Relaxed crystal structures

Fe3O2F5 (Cmmm), relaxed in r2SCAN+U:
{"group": "Cmmm", "cell": {"a": 6.416, "b": 10.638, "c": 3.873}, "sites": [["Fe", "2a", 0, 0, 0], ["Fe", "4i", 0, 0.3699, 0], ["O", "4g", 0.2985, 0, 0], ["F", "4i", 0, 0.1882, 0], ["F", "2d", 0, 0, 0.5], ["F", "4j", 0, 0.347, 0.5]]}

Fe2OF4 (P2/m), relaxed in r2SCAN+U:
{"group": "P2/m", "cell": {"a": 7.703, "b": 3.849, "c": 6.592, "beta": 106.73}, "sites": [["Fe", "2m", 0.1564, 0, 0.1859], ["Fe", "2m", 0.3119, 0, 0.7972], ["O", "2m", 0.0985, 0, 0.8719], ["F", "2m", 0.414, 0, 0.1364], ["F", "2m", 0.2425, 0, 0.4956], ["F", "2n", 0.1888, 0.5, 0.2081], ["F", "2n", 0.3387, 0.5, 0.7973]]}

Fe2OF4 (C2/m), relaxed in r2SCAN+U:
{"group": "C2/m", "cell": {"a": 7.757, "b": 7.729, "c": 6.591, "beta": 107.56}, "sites": [["Fe", "4i", 0.9415, 0, 0.1917], ["Fe", "4i", 0.5909, 0, 0.804], ["O", "4i", 0.84, 0, 0.8721], ["F", "4i", 0.6545, 0, 0.1369], ["F", "2c", 0, 0, 0.5], ["F", "2d", 0, 0.5, 0.5], ["F", "8j", 0.9277, 0.251, 0.2045]]}

Fe2OF4 (P2/m), relaxed in r2SCAN+U:
{"group": "P2/m", "cell": {"a": 7.758, "b": 3.849, "c": 6.573, "beta": 107}, "sites": [["Fe", "2m", 0.9391, 0, 0.1905], ["Fe", "2m", 0.5912, 0, 0.804], ["O", "2m", 0.8388, 0, 0.8728], ["F", "2m", 0.6527, 0, 0.1354], ["F", "1c", 0, 0, 0.5], ["F", "1g", 0.5, 0, 0.5], ["F", "2n", 0.9141, 0.5, 0.2072], ["F", "2n", 0.5631, 0.5, 0.7989]]}

Fe2OF4 (P2/m), relaxed in PBE+U:
{"group": "P2/m", "cell": {"a": 7.766, "b": 3.901, "c": 6.703, "beta": 106.49}, "sites": [["Fe", "2m", 0.1554, 0, 0.1872], ["Fe", "2m", 0.3106, 0, 0.7955], ["O", "2m", 0.1002, 0, 0.8756], ["F", "2m", 0.4144, 0, 0.1372], ["F", "2m", 0.2359, 0, 0.4956], ["F", "2n", 0.1855, 0.5, 0.2103], ["F", "2n", 0.3355, 0.5, 0.7926]]}
